Relaxed structures from a DFT study of Si(nPr)Cl3 adsorbed on Mo(110), with half a layer of O in threefold hollows (2×1)

They can include metastable forms and reference structures, such as a clean host or a free molecule. Learned potentials proposed many of the starting structures, and made any amorphous part.

A slab (C3Cl3H7Mo64O8Si), relaxed in vdW-DF2 with the first 32 atoms held:
86
Lattice="11.1831 0 0 -3.7277 10.5435 0 0 0 29.7772" pbc="T T F"
Mo 0.932 1.318 5.134
Mo 3.727 1.318 5.134
Mo 6.523 1.318 5.134
Mo 9.319 1.318 5.134
Mo 0 3.954 5.134
Mo 2.796 3.954 5.134
Mo 5.592 3.954 5.134
Mo 8.387 3.954 5.134
Mo -0.932 6.59 5.134
Mo 1.864 6.59 5.134
Mo 4.66 6.59 5.134
Mo 7.456 6.59 5.134
Mo -1.864 9.226 5.134
Mo 0.932 9.226 5.134
Mo 3.727 9.226 5.134
Mo 6.523 9.226 5.134
Mo 0 0 7.417
Mo 2.796 0 7.417
Mo 5.592 0 7.417
Mo 8.387 0 7.417
Mo -0.932 2.636 7.417
Mo 1.864 2.636 7.417
Mo 4.66 2.636 7.417
Mo 7.456 2.636 7.417
Mo -1.864 5.272 7.417
Mo 0.932 5.272 7.417
Mo 3.727 5.272 7.417
Mo 6.523 5.272 7.417
Mo -2.796 7.907 7.417
Mo 0 7.907 7.417
Mo 2.796 7.907 7.417
Mo 5.592 7.907 7.417
Mo 2.773 3.966 9.645
Mo 0.93 1.322 9.734
Mo 3.715 1.337 9.674
Mo 6.525 1.331 9.745
Mo 9.306 1.345 9.7
Mo -0.012 3.971 9.737
Mo 5.592 3.951 9.727
Mo 8.354 3.975 9.705
Mo 1.851 6.607 9.671
Mo 4.665 6.59 9.724
Mo 7.458 6.604 9.723
Mo -1.863 9.241 9.735
Mo 0.91 9.248 9.676
Mo 3.725 9.238 9.732
Mo 6.505 9.237 9.67
Mo -0.945 6.602 9.765
Mo 5.467 0.071 11.938
Mo 4.493 2.755 11.891
Mo 3.615 5.336 11.906
Mo 2.642 8.011 11.93
Mo 11.072 0.016 11.953
Mo 1.91 2.577 11.989
Mo 7.457 2.608 12.037
Mo 10.098 2.797 11.96
Mo 0.992 5.228 11.969
Mo 9.246 5.261 12.035
Mo 0.035 7.859 11.996
Mo 5.564 7.895 11.972
Mo 8.205 8.043 11.996
Mo -0.896 10.489 11.997
Mo 4.693 10.523 12.006
Mo 6.521 5.248 12.053
O 1.314 0.912 13.113
O 6.935 0.915 13.128
O 0.473 3.543 13.127
O -0.382 6.191 13.141
O 5.019 6.233 13.115
O -1.381 8.861 13.144
O 4.13 8.856 13.122
O 5.977 3.46 13.497
Cl 8.002 6.238 14.063
H 3.232 4.696 14.648
Si 5.835 3.301 15.169
Cl 4.716 1.571 15.546
H 5.479 5.668 15.593
H 3.35 7.04 15.558
C 3.45 4.865 15.712
Cl 7.752 3.026 15.93
H 1.796 6.271 15.925
C 4.979 4.767 15.964
C 2.871 6.233 16.119
H 2.937 4.062 16.247
H 5.177 4.715 17.04
H 3.03 6.423 17.184
